Relaxed point defects in Os3IrAlSi3 (R-3m)

Each is one defect in a periodic cell, named by the atoms that it adds and removes. Nearby atoms may have rearranged, and its site needn't be the most stable one. Unless it was free, the lattice is the bulk crystal's, which may come from another functional.

One interstitial H atom (Al4HIr4Os12Si12), relaxed in r2SCAN with the lattice free:
33
Lattice="0.0291 -4.8423 -13.6369 0.0332 -0.0107 -20.4515 4.1495 2.4258 27.2631" pbc="T T T"
Al 0.123 -4.793 -29.018
Os 0.055 -2.443 -24.748
Si 2.015 -3.618 -20.313
Ir 0.035 -0.012 -17.916
Si 0.054 -2.454 -17.089
Os 0.099 -2.467 -14.51
Ir 0.031 -0.038 -12.806
Si 0.036 -2.44 -11.944
Os 2.121 -1.24 -11.1
Al 0.017 -0.016 -10.254
Os 0.021 -2.418 -9.389
Si 2.109 -1.262 -8.553
Ir 0.033 0.001 -7.696
Si 0.019 -2.433 -6.835
Os 2.132 -1.201 -5.998
Si 2.099 -3.635 -5.148
Os 2.101 1.194 -4.25
Si 2.114 -1.217 -3.438
Os 2.102 -3.628 -2.641
Ir 0.012 -0.02 -2.575
Si 2.121 1.187 -1.711
Os 2.1 -1.246 -0.883
Al 0.014 -0.019 -0.015
Os 2.112 1.182 0.827
Si 2.113 -1.206 1.684
Si 2.107 1.198 3.378
Os 2.111 -1.208 4.236
Si 4.188 -0.009 5.08
Os 2.103 1.211 5.952
Si 2.107 -1.217 6.795
Os 4.166 -0.002 7.661
H 3.077 1.12 12.354
Al 4.154 2.402 22.136
